Relaxed structures from a DFT study of the aqueous oxidation of the Si-Si bond of Si(AsH2)(SiH3)(OH)-SiH3 (a cluster model of silicon with arsenic) by H2O2; 3 further explicit waters, multistep oxidation

They can include metastable forms and fragments. Learned potentials proposed many of the starting structures.

The reactants' complex (1 As, 17 H, 6 O and 3 Si atoms, singlet), relaxed in B3LYP-D4 in a continuum of water:
27
pbc="F F F"
O -0.981 0.981 0.013
Si -0.582 -0.247 1.079
Si -2.533 -1.25 1.921
As 0.754 -1.883 -0.049
Si 0.73 0.713 2.773
O 0.872 2.674 -0.954
O 1.58 1.901 -1.943
O 3.367 0.511 -0.504
O 0.2 -0.131 -3.251
O -2.269 0.172 -2.156
H -1.538 0.709 -0.776
H -3.323 -1.826 0.799
H -3.4 -0.284 2.651
H -2.165 -2.35 2.852
H 0.735 -2.828 1.148
H -0.433 -2.555 -0.729
H 0.021 1.85 3.419
H 1.019 -0.316 3.806
H 2.021 1.211 2.228
H 0.184 2.038 -0.614
H 2.276 1.427 -1.405
H 2.887 -0.33 -0.387
H 3.432 0.876 0.394
H 0.587 -0.944 -2.89
H 0.666 0.595 -2.773
H -2.685 -0.691 -2.011
H -1.424 -0.021 -2.641

The products' complex (1 As, 17 H, 6 O and 3 Si atoms, singlet), relaxed in B3LYP-D4 in a continuum of water:
27
pbc="F F F"
O 1.746 0.671 1.032
Si 0.725 1.332 -0.068
Si 1.826 3.164 -1.033
As -1.367 1.855 0.943
Si -0.532 -0.019 -2.596
O -1.825 -1.429 2.267
O 0.399 0.196 -1.241
O 0.995 -2.489 -0.202
O -1.726 -2.961 -0.018
O 0.876 -1.465 2.403
H 1.437 -0.085 1.6
H 3.125 2.772 -1.645
H 0.963 3.751 -2.093
H 2.079 4.205 -0.002
H -1.871 2.59 -0.295
H -0.831 3.12 1.601
H -1.963 0.154 -2.255
H -0.143 0.969 -3.63
H -0.286 -1.395 -3.081
H -1.993 -0.508 2
H 1.091 -2.271 0.75
H 0.985 -1.614 -0.632
H -0.759 -2.835 -0.186
H -1.888 -1.949 1.427
H -2.171 -2.601 -0.8
H -0.116 -1.459 2.478
H 1.223 -1.699 3.277

An intermediate (1 As, 17 H, 6 O and 3 Si atoms, singlet), relaxed in B3LYP-D4 in a continuum of water:
27
pbc="F F F"
O 0.947 0.652 -0.7
Si -0.592 -0.079 -0.967
Si -2.468 1.333 -1.113
As -0.277 0.117 -3.573
Si -0.853 -2.4 -1.299
O -0.744 -0.391 0.827
O -0.8 0.85 1.606
O 2.57 0.059 1.173
O 1.517 1.616 2.918
O 1.18 -1.955 1.924
H 1.379 0.944 -1.518
H -3.421 1.254 0.032
H -2.04 2.757 -1.227
H -3.244 1.022 -2.346
H 1.242 -0.068 -3.579
H -0.162 1.644 -3.585
H 0.323 -2.943 -2.037
H -1.047 -3.256 -0.095
H -2.046 -2.596 -2.17
H 0.624 1.416 2.551
H -1.629 0.737 2.102
H 2.159 -0.817 1.518
H 1.966 0.304 0.372
H 2.305 0.743 1.888
H 1.644 2.569 2.788
H 0.37 -1.463 1.625
H 1.096 -2.047 2.885
